Relaxed surfaces of Ge3SiIn2S2 (P3m1)

Miller indices refer to the conventional cell with roughly a = 3.9 Å, c = 14.5 Å. A slab's termination, or an adsorbate's site, needn't be the most stable one. Unless it was free, the lattice is the bulk crystal's, which may come from another functional.

A (0001) slab (3 Ge, 2 In, 2 S and 1 Si atoms), relaxed in r2SCAN+rVV10 with the first 4 atoms held:
8
Lattice="3.9288 0 0 -1.9644 3.4025 0 0 0 25.8729" pbc="T T F"
Ge 1.964 1.134 10.907
Ge 0 0 11.753
Ge 0 0 14.204
Si 0 2.268 14.993
S 0 2.268 7.164
In 1.964 1.134 8.29
In 0 2.268 17.581
S 1.964 1.134 18.707

A (11-20) slab (18 Ge, 12 In, 12 S and 6 Si atoms), relaxed in r2SCAN+rVV10:
48
Lattice="6.8049 0 0 0 14.5287 0 0 0 24.1621" pbc="T T F"
Ge 0.887 12.717 6.603
Si 5.871 1.744 6.798
S 1.167 5.539 7.089
S 5.636 8.866 7.072
In 0.841 10.176 7.423
In 5.959 4.259 7.478
Ge 3.03 13.359 7.57
Ge 3.747 1.134 7.67
In 4.509 9.708 9.04
Ge 0.1 13.289 8.997
Ge 6.769 1.211 9.065
In 2.294 4.707 9.068
S 4.6 5.696 9.088
S 2.191 8.75 9.064
Si 2.226 2.1 9.221
Ge 4.594 12.359 9.165
Ge 1.162 12.412 11.029
Si 5.672 2.021 11.052
In 5.674 4.621 11.109
S 1.141 5.72 11.115
S 5.647 8.712 11.103
In 1.124 9.785 11.102
Ge 3.44 13.288 11.147
Ge 3.408 1.212 11.151
Ge 0.006 1.212 13.011
S 4.544 5.72 13.047
Ge 0.038 13.288 13.016
Si 2.27 2.021 13.11
In 2.272 4.621 13.053
S 2.245 8.712 13.059
In 4.527 9.785 13.06
Ge 4.564 12.412 13.133
Si 5.629 2.1 14.941
Ge 1.191 12.359 14.997
Ge 3.366 1.211 15.097
In 5.697 4.707 15.094
S 1.198 5.696 15.074
S 5.594 8.75 15.098
In 1.106 9.708 15.122
Ge 3.502 13.289 15.165
Ge 0.345 1.134 16.493
Ge 6.433 13.359 16.592
In 2.557 4.259 16.684
In 4.243 10.176 16.739
S 4.569 5.539 17.073
S 2.234 8.866 17.09
Si 2.468 1.744 17.364
Ge 4.29 12.717 17.559

A (01-15) slab (15 Ge, 10 In, 10 S and 5 Si atoms), relaxed in r2SCAN+rVV10 with the first 20 atoms held:
40
Lattice="3.9288 0 0 -1.9644 22.3719 0 0 0 29.0023" pbc="T T F"
S 0 10.613 11.589
In 1.964 9.023 11.705
In 0 18.46 12.88
S 1.964 16.871 12.994
Ge 0 0.376 13.098
Ge 1.964 1.788 13.192
Ge 0 5.967 13.537
Si 1.964 7.342 13.674
S 1.964 13.201 13.799
In 0 11.61 13.915
In 1.964 21.047 15.089
S 0 19.458 15.203
Ge 1.964 2.963 15.308
Ge 0 4.375 15.401
Ge 1.964 8.554 15.747
Si 0 9.929 15.883
S 0 15.788 16.008
In 1.964 14.197 16.125
In 1.964 1.263 17.299
S 1.964 22.046 17.413
S 0 5.562 7.184
In 1.964 4.077 7.764
Ge 0 0.758 8.601
Si 1.964 2.022 9.288
S 1.964 8.097 9.351
In 0 6.537 9.582
Ge 1.964 21.804 10.684
Ge 1.964 3.378 11.291
Ge 0 20.556 11.295
Si 0 4.752 11.474
Ge 0 5.572 17.523
Si 1.964 12.092 17.61
Ge 1.964 7 17.678
Ge 0 10.915 18.202
In 0 3.759 19.43
S 1.964 2.193 19.647
Ge 1.964 8.376 19.726
Ge 0 9.722 20.386
In 1.964 6.261 21.247
S 0 4.754 21.807

A (01-13) slab (12 Ge, 8 In, 8 S and 4 Si atoms), relaxed in r2SCAN+rVV10 with the first 12 atoms held:
32
Lattice="3.9288 0 0 -1.9644 17.7559 0 0 0 26.1783" pbc="T T F"
Ge 1.964 2.954 10.968
Si 0 4.251 11.442
Ge 1.964 17.36 11.935
Ge 1.964 0.948 12.377
In 1.964 8.325 12.738
S 0 9.895 13.021
S 0 13.65 13.155
In 1.964 15.218 13.44
Ge 0 4.91 13.752
Si 1.964 6.207 14.226
Ge 1.964 1.56 14.719
Ge 0 2.904 15.161
S 0 5.996 7.497
In 1.964 4.415 7.7
Ge 0 0.986 7.76
Si 1.965 2.06 8.709
Ge 1.965 16.888 9.412
Ge 0 15.5 9.721
In 0 6.438 10.043
S 1.964 11.73 10.059
S 1.965 7.987 10.219
In 0 12.974 10.689
In 0 10.598 15.503
S 1.965 15.566 15.961
S 1.964 11.876 16.068
In 0 17.112 16.146
Si 0 8.1 16.373
Ge 1.964 6.766 16.651
Ge 0 3.843 17.459
Ge 1.964 4.99 18.419
In 0 1.449 18.491
S 0 17.61 18.671
